Relaxed surfaces of SrZnVP2O8 (P-1)

Miller indices refer to the conventional cell with roughly a = 5.5 Å, b = 7.0 Å, c = 9.5 Å, alpha = 110.9°, beta = 101.6°, gamma = 98.2°. A slab's termination, or an adsorbate's site, needn't be the most stable one. Unless it was free, the lattice is the bulk crystal's, which may come from another functional.

A (01-1) slab (32 O, 8 P, 4 Sr, 4 V and 4 Zn atoms), relaxed in r2SCAN+U:
52
Lattice="5.4754 0 0 -2.5842 9.0149 0 0 0 27.1463" pbc="T T F"
O -0.273 5.535 7.826
O 2.263 6.044 7.787
O 4.547 0.277 8.295
V 3.503 4.571 8.592
P 1.012 5.736 8.634
O 2.238 1.318 8.668
Sr -1.565 7.823 8.731
O 4.391 2.672 8.952
P 3.734 1.237 9.113
Zn 0.84 2.506 9.265
O 1.421 4.352 9.331
O 0.791 6.837 9.664
O 3.623 5.841 10.241
O 3.78 0.877 10.611
O -1.35 8.699 11.173
O 0.646 2.191 11.407
O 3.13 3.838 11.635
P 3.749 5.286 11.651
Sr 1.045 7.657 11.926
P 1.04 0.826 12.127
Zn 1.229 4.037 12.069
O -0.246 5.254 12.093
V 4.04 2.078 12.262
O 2.904 6.073 12.648
O 2.281 1.105 13
O 5.286 0.548 13.054
O 4.278 3.143 14.14
O 1.273 3.698 14.086
O 1.07 7.189 14.492
V 2.519 2.169 14.879
P 0.044 3.421 15.013
O -1.254 8.008 15.047
Zn 5.33 0.21 15.07
Sr 2.929 5.605 15.215
O 3.429 0.409 15.505
P 0.226 7.976 15.489
O 0.438 2.056 15.733
O -0.15 4.563 15.967
O 2.779 3.37 16.529
O 0.353 7.421 16.899
O 3.184 6.425 17.477
O 2.553 8.91 17.81
Zn 0.243 1.741 17.876
P 2.825 3.01 18.027
O 2.168 1.575 18.188
Sr 0.064 5.439 18.41
O 4.321 2.929 18.473
P 2.963 7.526 18.507
V 0.473 8.691 18.548
O 2.011 3.971 18.845
O -1.228 7.728 19.315
O 1.712 7.218 19.354

A (-111) slab (48 O, 12 P, 6 Sr, 6 V and 6 Zn atoms), relaxed in r2SCAN+U:
78
Lattice="8.1889 0 0 -1.0656 9.7716 0 0 0 27.4418" pbc="T T F"
O 6.035 6.905 7.942
Zn 4.934 5.465 8.147
O 0.306 6.408 8.1
O 3.128 6.054 8.383
V 1.408 4.801 8.786
P 7.32 7.036 8.805
O 5.068 3.817 9.035
O 2.621 3.036 9.081
O -0.716 8.522 9.165
O -0.097 3.667 9.441
O 2.825 8.341 9.454
Sr 2.101 0.367 9.707
P 3.019 6.876 9.712
P 3.976 2.97 9.78
O 4.41 1.524 9.925
O 7.087 6.324 10.204
Sr 5.148 9.541 10.283
O -0.068 1.344 10.426
O 1.843 6.147 10.46
O 4.322 6.626 10.536
P -0.193 2.846 10.718
V 5.647 4.901 10.89
O 3.894 3.685 11.188
O 6.638 3.137 11.389
Zn -0.158 7.31 11.585
O 0.95 3.213 11.738
Zn 2.189 4.668 11.796
O 1.005 8.819 11.908
O 3.507 8.897 12.162
O 6.305 8.27 12.288
V 4.518 7.111 12.621
P 2.175 9.264 12.82
O 5.758 5.385 12.986
O 3.141 0.995 13.055
O 0.013 6.023 13.066
O 2.959 5.793 13.228
O 6.949 0.749 13.292
Sr 5.152 2.539 13.379
P 6.177 9.082 13.626
P 7.059 5.269 13.819
Sr 0.96 2.041 14.066
O 7.353 3.831 14.153
O 2.088 8.559 14.217
O 2.971 3.585 14.39
O 5.034 8.328 14.379
O -0.71 8.967 14.459
P 2.872 5.088 14.625
V 0.53 7.241 14.823
O 6.931 6.082 15.157
O 1.54 5.455 15.283
O 4.043 5.532 15.537
Zn 2.859 9.683 15.649
O 5.162 1.367 15.708
Zn 5.206 7.041 15.86
O 7.664 1.442 16.056
O 2.219 0.894 16.259
V -0.599 9.451 16.555
P 6.306 1.734 16.727
O 0.726 7.725 16.909
O 6.182 3.236 17.019
O 3.204 8.205 16.985
Sr -0.1 4.812 17.162
O 6.149 8.028 17.241
O 1.702 3.055 17.522
P 2.136 1.609 17.667
Sr 4.011 4.212 17.737
P 2.028 7.476 17.733
O 6.21 0.914 18.005
O 2.222 6.01 17.991
O 5.76 5.83 18.28
O 1.044 0.761 18.411
O 3.491 1.543 18.366
P 5.917 7.315 18.64
V 3.639 9.55 18.659
O 1.919 8.297 19.062
O 4.744 7.946 19.347
Zn 0.113 8.885 19.297
O 7.203 7.442 19.501

A (010) slab (32 O, 8 P, 4 Sr, 4 V and 4 Zn atoms), relaxed in r2SCAN+U:
52
Lattice="5.4754 0 0 1.9855 9.1891 0 0 0 29.327" pbc="T T F"
O 3.445 6.247 7.968
O 1.428 4.688 8.45
Zn 5.294 5.718 8.455
O 3.911 4.004 8.839
P 2.862 5.129 8.875
O 5.278 7.057 9.941
O 2.783 5.671 10.319
Sr 5.582 2.992 10.376
V 3.202 7.653 10.596
O 3.971 1.001 10.698
O 1.447 0.562 11.045
P 5.66 6.678 11.399
P 2.722 1.335 11.528
O 2.429 2.822 11.476
O 5.83 5.19 11.615
O 6.909 7.484 11.826
O 4.411 7.161 12.229
V 5.144 0.378 12.351
O 5.321 2.426 12.779
Sr 2.738 4.956 12.8
O 3.081 0.825 12.975
Zn 4.471 8.385 13.867
O 2.56 8.743 14.091
P 5.465 2.999 14.192
O 4.649 4.284 14.346
O 1.486 3.264 14.485
O 5.899 7.496 14.799
O 2.7 6.41 14.915
P 1.928 7.716 15.093
O 4.845 1.973 15.203
Zn 2.925 2.36 15.404
O 2.319 0.749 16.33
Sr 4.654 5.804 16.42
O 2.108 8.261 16.511
V 0.26 1.141 16.964
O 2.944 3.583 17.023
O 5.925 3.212 17.493
O 1.433 5.489 17.747
P 2.713 0.236 17.769
O 5.045 7.947 17.783
P 1.712 4.007 17.883
O 3.958 1.047 18.258
O 1.445 0.483 18.608
V 4.181 3.204 18.734
O 4.186 5.349 18.813
Sr 1.803 7.663 18.903
O 2.145 3.596 19.327
P 4.512 5.451 20.314
O 5.695 6.413 20.585
O 5.085 4.042 20.696
Zn 1.549 4.842 20.72
O 3.206 5.825 21.054

A (001) slab (32 O, 8 P, 4 Sr, 4 V and 4 Zn atoms), relaxed in r2SCAN+U:
52
Lattice="5.4754 0 0 -0.9057 6.7953 0 0 0 31.4969" pbc="T T F"
Sr 0.982 1.767 8.058
O 0.18 6.147 8.083
O 3.325 2.65 8.344
O 0.745 3.908 9.2
P 0.908 5.441 9.216
O 2.381 5.833 9.212
P 3.547 2.372 9.806
O 4.797 1.435 9.946
O 2.266 1.714 10.399
Zn 3.817 6.105 10.356
O 0.237 5.918 10.574
O 3.92 3.565 10.763
V 0.515 2.823 11.035
V 2.056 0.35 12.05
O 3.217 6.382 12.237
O 1.462 4.033 12.465
O 0.309 1.447 12.694
Zn 3.372 3.661 12.695
P 4.529 0.717 13.236
O 3.292 1.687 13.196
P 0.824 4.542 13.81
O 0.976 6.063 13.845
O 4.801 4.161 13.885
O 4.752 0.25 14.65
O 1.611 3.871 14.93
Sr 1.618 1.321 15.365
Sr 3.551 5.008 16.134
O 3.557 2.459 16.569
O 0.417 6.08 16.849
O 0.368 2.168 17.614
O 4.193 0.266 17.654
P 4.344 1.787 17.689
O 1.877 4.642 18.303
P 0.64 5.612 18.262
Zn 1.797 2.669 18.803
O -0.616 4.883 18.805
O 3.706 2.296 19.035
O 1.046 6.743 19.262
V 3.113 5.979 19.449
V 4.654 3.506 20.464
O 1.248 2.764 20.736
O 4.932 0.411 20.925
Zn 1.352 0.224 21.143
O 2.902 4.615 21.099
O 0.371 4.894 21.554
P 1.622 3.958 21.693
O 2.788 0.497 22.287
P 4.26 0.888 22.283
O 4.424 2.421 22.299
O 1.844 3.679 23.155
O 4.988 0.182 23.416
Sr 4.186 4.562 23.441
